Relaxed surfaces of GeZn12LiAlMgF32 (P1)

Miller indices refer to the conventional cell with roughly a = 9.0 Å, b = 9.0 Å, c = 8.9 Å, alpha = 78.6°, beta = 109.7°, gamma = 62.2°. A slab's termination, or an adsorbate's site, needn't be the most stable one. Unless it was free, the lattice is the bulk crystal's, which may come from another functional.

A (010) slab (2 Al, 64 F, 2 Ge, 2 Li, 2 Mg and 24 Zn atoms), relaxed in r2SCAN+rVV10 with the first 40 atoms held:
96
Lattice="8.8666 0 0 3.0323 8.4448 0 0 0 27.5457" pbc="T T F"
Zn 5.954 4.293 11.284
Zn 8.87 0.061 11.4
Zn 8.927 6.373 11.392
Zn 2.996 2.146 11.451
F 4.011 3.947 11.52
F 8 4.626 11.537
F 9.963 8.16 11.521
F 2.011 0.419 11.551
F 6.495 2.631 12.388
F 1.626 3.294 12.404
F 3.625 6.816 12.419
F 7.593 7.49 12.417
Zn 8.545 2.954 12.503
Zn 5.635 7.224 12.542
Zn 5.608 0.852 12.571
Zn 2.679 5.083 12.571
F 8.748 1.098 13.102
F 5.901 5.301 13.067
F 3.857 1.672 13.226
F 9.803 5.908 13.211
F 6.214 0.178 14.328
F 8.148 3.788 14.335
F 3.418 4.464 14.32
F 5.388 7.953 14.419
Li 0.454 0.46 14.893
Zn 3.463 2.479 15.002
Ge 6.36 4.509 14.969
Zn 9.488 6.752 14.985
F 1.569 2.275 15.085
F 5.508 2.593 15.07
F 2.606 7.146 15.129
F 7.425 6.649 15.266
F 10.017 5.04 15.93
F 4.022 0.695 16.02
F 8.11 1.584 15.993
Mg 9.116 3.282 16.093
Zn 3.149 5.522 16.113
Al 6.086 7.624 16.074
Zn 6.232 1.126 16.198
F 5.061 6.14 16.183
F 4.04 7.084 7.179
F 2.177 3.534 7.263
F 8.322 7.699 7.287
F 7.146 2.931 7.374
Ge 11.275 7.913 7.563
Li 5.475 3.724 7.946
F 6.404 5.599 7.917
Zn 2.426 1.8 7.993
F 4.405 2.064 7.958
Zn 8.279 5.909 8.029
F 10.352 6.145 7.997
F 9.268 1.596 8.124
F 2.874 0.009 8.663
Zn 5.007 0.434 8.868
Al 7.89 2.526 8.892
F 8.824 4.132 8.877
F 4.121 4.918 8.867
Mg 5.038 6.66 8.851
F 6.952 0.953 9.019
Zn 2.215 4.557 8.971
F 3.256 7.673 9.473
F 6.459 3.36 9.669
F 8.194 6.996 9.72
F 2.263 2.725 9.769
F 8.573 2.049 10.558
F 4.648 1.216 10.734
F 10.633 5.477 10.723
F 5.677 6.226 10.669
F 3.568 3.627 16.807
F 1.694 0.082 16.853
F 7.563 4.232 16.935
F 9.418 7.732 16.912
F 6.821 7.117 17.676
F 5.817 2.168 17.806
F 1.03 2.798 17.795
F 2.886 6.401 17.857
Zn 1.195 0.939 18.613
Zn 7.17 5.158 18.63
Zn 4.177 3.066 18.651
Zn 10.133 7.25 18.734
F 8.08 0.662 18.756
F 3.255 1.296 18.782
F 5.191 4.893 18.762
F 9.211 5.47 18.81
Zn 6.857 8.041 19.515
Zn 6.729 1.818 19.58
Zn 9.792 3.751 19.568
Zn 3.824 6.03 19.591
F 4.833 7.733 19.637
F 7.755 3.499 19.686
F 2.847 4.202 19.666
F 8.782 8.429 19.67
F 7.037 6.293 20.222
F 1.068 2.007 20.3
F 5.161 2.583 20.317
F 11.138 6.79 20.381

A (10-1) slab (2 Al, 64 F, 2 Ge, 2 Li, 2 Mg and 24 Zn atoms), relaxed in r2SCAN+rVV10 with the first 40 atoms held:
96
Lattice="8.8947 0 0 -3.0306 8.4242 0 0 0 27.5279" pbc="T T F"
Zn -1.916 7.51 11.274
Zn 7.064 1.147 11.404
Zn 4.049 3.299 11.366
Zn 1.044 5.382 11.403
F 0.171 0.825 11.488
F 5.125 1.518 11.462
F 3.084 5.034 11.495
F -0.904 5.732 11.619
F 2.701 2.194 12.342
F 7.619 2.824 12.37
F 1.629 7.062 12.389
Zn 3.855 0.453 12.52
Zn 6.576 4.523 12.499
F 5.657 6.409 12.477
Zn 0.755 2.454 12.572
Zn 3.678 6.655 12.567
F -0.97 8.154 12.973
F 6.901 0.158 13.213
F 4.921 3.67 13.158
F 0.944 4.378 13.21
F 4.373 0.934 14.331
F 0.337 1.575 14.315
F 3.33 5.815 14.326
F -1.623 4.744 14.373
Ge -1.389 7.115 14.749
Li 4.466 2.834 14.895
Zn 7.466 0.763 15.02
Zn 1.601 4.917 14.991
F 2.522 3.151 15.139
F 0.76 6.71 15.145
F 5.465 7.424 15.191
F 6.641 2.522 15.283
F 2.221 0.249 15.913
F 0.01 3.8 16.001
Al 7.089 4.092 16.049
F 5.313 4.515 15.992
Mg 4.269 0 16.07
Zn 1.243 2.04 16.127
F 3.14 8.037 16.051
Zn 4.192 6.198 16.152
Ge 3.307 3.989 7.111
F 1.791 6.466 7.232
F 3.218 2.016 7.343
F -0.739 2.357 7.278
F -1.947 6.08 7.329
F 5.554 3.36 7.856
Zn 0.033 6.083 7.937
F -0.374 8.009 7.938
F 4.221 8.21 7.926
Zn 6.499 1.641 7.979
F 1.67 3.98 8.011
Li -2.569 7.896 8.019
F 4.039 5.317 8.55
F 4.86 0.623 8.749
Mg 6.096 5.02 8.829
Al 3.066 1.018 8.901
F 1.252 1.241 8.898
Zn 2.905 7.057 8.851
Zn 0.182 2.899 8.954
F -0.823 4.648 8.993
F 6.261 6.86 9.622
F 7.352 2.064 9.72
F 3.369 2.575 9.686
F 1.249 6.305 9.685
F 2.872 0.106 10.478
F 5.705 4.255 10.631
F 3.671 7.667 10.679
F 0.847 3.481 10.759
F -1.457 5.721 16.828
F -0.389 1.126 16.878
F 4.48 1.763 16.89
F 2.532 5.293 16.859
F 6.905 3.322 17.669
F 0.857 7.463 17.745
F 1.986 2.617 17.833
F 5.004 6.808 17.827
Zn 5.173 2.36 18.584
Zn -0.752 6.564 18.61
Zn 8.191 0.249 18.659
Zn 2.253 4.464 18.682
F -1.665 8.353 18.736
F 6.214 0.525 18.756
F 4.304 4.174 18.77
F 0.273 4.748 18.757
Zn -1.104 3.607 19.509
Zn 1.781 7.818 19.512
Zn 1.948 1.616 19.581
F -0.091 1.918 19.647
F 6.824 5.428 19.646
Zn 4.892 5.851 19.596
F 2.849 6.15 19.636
F 3.869 1.217 19.685
F 6.204 2.841 20.188
F 2.118 3.362 20.33
F 0.229 7.045 20.277
F 5.069 7.591 20.331

A (131) slab (4 Al, 128 F, 4 Ge, 4 Li, 4 Mg and 48 Zn atoms), relaxed in r2SCAN+rVV10 with the first 79 atoms held:
192
Lattice="13.8541 0 0 6.3193 13.1517 0 0 0 25.6684" pbc="T T F"
F 14.223 5.192 10.7
F 7.076 5.397 10.733
F 10.373 11.823 10.699
F 17.432 11.894 10.683
Zn 7.709 2.027 11.053
Ge 14.738 2.254 11.124
Zn 9.239 5.338 11.076
Zn 16.272 5.441 11.085
Zn 10.833 8.633 11.092
Li 17.714 8.768 11.119
Zn 19.386 11.939 11.1
F 11.25 4.923 11.226
F 14.358 11.543 11.219
Zn 12.33 11.94 11.167
F 4.507 5.078 11.27
F 7.519 11.604 11.301
F 9.161 3.329 11.451
F 5.417 9.946 11.456
F 12.329 9.875 11.483
Zn 11.115 2.907 11.602
Zn 12.737 6.178 11.598
Al 5.756 6.327 11.613
Zn 7.351 9.568 11.59
Zn 15.905 12.744 11.606
Zn 4.396 2.855 11.656
F 2.508 3.475 11.654
Zn 14.294 9.511 11.654
Mg 9.035 12.82 11.691
F 7.002 7.609 11.878
F 6.317 3.012 12.048
F 9.344 9.491 12.098
F 16.202 9.602 12.098
F 4.038 1.034 12.233
F 10.969 1.036 12.23
F 13.046 2.974 12.159
F 14.098 7.625 12.223
F 8.256 0.845 12.588
F 1.305 0.897 12.573
F 4.568 7.318 12.584
F 11.394 7.418 12.624
F 9.169 5.589 13.045
F 16.072 5.7 13.047
F 12.204 12.092 13.118
F 19.212 12.28 13.052
F 6.269 5.495 13.175
F 13.262 5.45 13.432
F 16.43 12.025 13.437
F 9.472 12.063 13.425
F 11.031 3.485 13.642
F 4.237 3.556 13.625
F 7.347 10.006 13.642
F 14.054 10.211 13.676
Zn 11.491 0.295 14.035
Zn 6.19 3.601 14.042
Zn 14.687 6.84 13.995
Zn 16.217 10.152 14.018
Zn 9.395 10.255 14.027
Li 4.518 0.43 14.062
Zn 12.988 3.602 14.109
Ge 7.862 7.068 14.066
F 15.016 3.204 14.161
F 8.177 3.266 14.243
F 18.228 9.736 14.169
F 11.485 9.891 14.212
F 12.987 1.537 14.425
F 6.075 1.607 14.398
F 16.138 8.142 14.393
Zn 8.009 1.23 14.532
Zn 2.709 4.405 14.548
Zn 4.238 7.721 14.544
Zn 5.86 10.991 14.54
Zn 1.098 1.173 14.596
Mg 9.694 4.481 14.633
Zn 11.374 7.668 14.598
F 9.486 8.289 14.596
Al 12.733 11.14 14.556
F 13.98 12.422 14.82
F 10.002 1.153 15.04
F 13.294 7.825 14.99
F 15.359 9.091 7.203
F 8.486 9.243 7.229
F 12.208 2.406 7.264
F 5.296 2.62 7.252
F 2.54 2.408 7.535
F 12.719 8.76 7.506
F 5.685 8.996 7.538
F 9.5 2.381 7.609
F 10.448 6.986 7.732
F 7.326 0.361 7.807
F 3.511 7.036 7.801
Ge 13.949 10.217 7.778
F 14.114 0.58 7.857
Li 10.86 3.527 8.034
F 15.905 11.852 8.044
Zn 9.222 0.638 8.123
Zn 7.084 10.21 8.131
F 4.195 0.076 8.164
Zn 2.205 0.641 8.176
Zn 3.927 3.635 8.169
F 12.423 5.058 8.233
F 7.336 6.681 8.2
Zn 12.305 7.011 8.196
Zn 5.356 7.221 8.197
F 5.355 5.075 8.313
F 14.45 6.676 8.313
F 8.484 11.716 8.275
F 11.55 0.188 8.389
Zn 5.834 1.287 8.551
Al 12.75 1.487 8.609
Zn 8.974 7.893 8.553
Zn 14.295 4.748 8.713
Mg 15.962 7.993 8.699
Zn 7.26 4.718 8.772
Zn 10.391 11.296 8.775
Zn 17.572 11.265 8.767
F 14.018 2.829 8.928
F 5.676 11.283 9.044
F 2.432 4.652 9.11
F 9.158 4.797 9.154
F 12.293 11.32 9.185
F 7.126 2.855 9.322
F 10.322 9.402 9.295
F 17.241 9.433 9.296
F 14.474 9.287 9.548
F 4.444 2.529 9.747
F 11.593 2.478 9.698
F 7.648 9.129 9.711
F 9.11 0.834 10.127
F 12.233 7.412 10.14
F 2.223 0.781 10.152
F 5.233 7.261 10.186
F 13.265 0.665 10.278
F 6.281 0.638 10.496
F 9.467 7.208 10.491
F 16.329 7.252 10.489
F 3.01 1.197 15.027
F 6.102 7.691 15.143
F 10.986 5.876 15.226
F 4.001 5.904 15.307
F 7.156 12.482 15.294
F 15.18 5.643 15.531
F 8.254 5.692 15.496
F 11.523 12.135 15.5
F 18.303 12.226 15.574
F 5.942 4.087 15.925
F 16 10.441 15.91
F 13.03 3.987 15.997
F 9.123 10.641 15.951
F 13.25 10.37 16.177
F 3.143 3.644 16.379
F 10.128 3.697 16.387
F 6.282 10.227 16.387
F 7.964 1.696 16.652
F 11.264 8.41 16.658
F 14.776 1.966 16.766
F 4.182 8.39 16.818
Zn 3.115 1.799 16.88
Zn 10.09 1.908 16.913
Zn 13.226 8.409 16.908
F 12.306 1.629 17.047
Zn 6.17 8.375 17.005
Zn 4.528 5.17 17.149
F 8.124 7.97 17.131
Zn 7.678 11.679 17.122
F 5.038 1.272 17.25
F 15.142 8.079 17.296
Ge 14.592 11.937 17.281
Zn 6.459 2.794 17.375
Al 13.395 2.998 17.375
Li 11.345 5.269 17.351
Zn 9.607 9.314 17.404
Mg 16.539 9.457 17.444
Zn 11.119 12.369 17.418
Zn 8.123 5.846 17.535
Zn 15.02 5.907 17.475
Zn 18.301 12.525 17.525
F 9.205 13.072 17.53
F 6.121 6.439 17.634
F 13.157 6.527 17.58
F 10.347 0.382 18.006
F 2.983 5.978 18.025
F 9.89 6.141 18.044
F 7.771 4.044 18.084
F 14.635 4.039 18.085
F 10.877 10.621 18.12
F 6.257 12.615 18.052
F 17.652 10.822 18.164
F 12.969 12.334 18.172
F 5.008 3.697 18.324
F 14.912 10.418 18.324
F 12.168 3.708 18.358
F 8.178 10.279 18.364

A (110) slab (2 Al, 64 F, 2 Ge, 2 Li, 2 Mg and 24 Zn atoms), relaxed in r2SCAN+rVV10 with the first 41 atoms held:
96
Lattice="8.8666 0 0 4.0606 7.9137 0 0 0 29.2451" pbc="T T F"
F 7.489 3.074 11.576
F 5.098 7.227 11.644
F 7.281 0.358 11.801
F 4.956 4.575 11.886
Zn 4.35 2.699 12.024
Al 10.662 6.58 12.046
F 3.398 0.905 12.445
F 9.963 4.943 12.453
F 9.619 1.961 12.851
F 7.181 5.929 12.881
Zn 7.611 1.976 13.24
Zn 5.197 5.967 13.299
F 12.001 6.265 13.272
F 9.637 7.311 13.343
F 5.672 2.233 13.5
F 3.302 3.329 13.725
Zn 10.211 3.555 13.913
Zn 7.724 7.511 13.932
F 8.201 3.618 14.334
F 5.726 7.551 14.445
F 8.023 0.82 14.8
F 5.511 4.722 14.818
Zn 4.636 2.878 15.173
Ge 10.935 6.907 15.335
F 4.052 0.987 15.399
F 10.476 4.85 15.429
F 1.472 2.307 15.623
F 7.993 6.34 15.652
Zn 7.255 4.494 15.837
Mg 0.764 0.533 15.966
F 6.328 2.666 16.28
F 3.857 6.642 16.257
F 3.709 3.753 16.692
F 10.083 7.816 17.026
Zn 10.529 3.666 17.101
Zn 8.039 7.802 17.157
F 2.084 0.051 17.307
F 8.587 4.027 17.313
F 8.625 1.166 17.545
F 6.201 5.105 17.527
Zn 4.254 5.339 17.792
F 8.787 0.628 6.955
F 6.269 5.158 7.333
Ge 5.166 3.418 7.385
F 11.24 5.408 7.771
Zn 11.873 7.13 7.766
F 4.729 1.637 8.015
F 2.048 2.671 7.97
F 8.591 6.654 8.096
Zn 1.331 0.956 8.274
F 6.895 3.101 8.507
Mg 7.753 5.016 8.507
F 4.713 6.979 8.776
F 6.79 0.247 9.032
F 4.378 4.135 9.075
Zn 2.222 4.115 9.304
Zn 4.713 0.167 9.367
F 2.74 0.471 9.647
F 9.185 4.334 9.61
F 9.172 1.527 9.932
Zn 7.224 1.862 10.093
F 6.842 5.471 10.119
Zn 4.927 5.758 10.263
F 5.269 1.754 10.596
F 11.664 5.831 10.697
F 2.636 2.966 10.934
F 9.291 6.825 10.921
Zn 1.745 1.134 11.304
Li 8.131 4.976 11.424
Zn 6.735 1.523 17.837
F 11.072 5.38 18.202
F 4.515 1.615 18.371
F 2.14 2.599 18.739
F 8.391 6.567 18.735
Li 1.04 0.614 18.881
Zn 7.583 4.733 18.911
F 4.572 6.715 19.14
F 6.956 2.881 19.237
F 4.242 3.996 19.538
F 6.666 0.238 19.57
Al 3.622 2.306 19.796
Zn 10.21 6.261 19.844
F 2.855 0.655 20.048
F 9.226 4.456 20.08
F 8.95 1.252 20.381
F 6.528 5.287 20.504
Zn 4.573 5.755 20.842
Zn 6.932 1.681 20.857
F 4.97 1.948 20.936
Zn 9.591 2.884 21.138
F 2.613 2.869 21.227
F 11.599 5.794 21.161
Zn 7.232 7.043 21.217
F 9.05 6.884 21.419
F 7.898 2.79 22.092
F 5.533 6.967 22.059
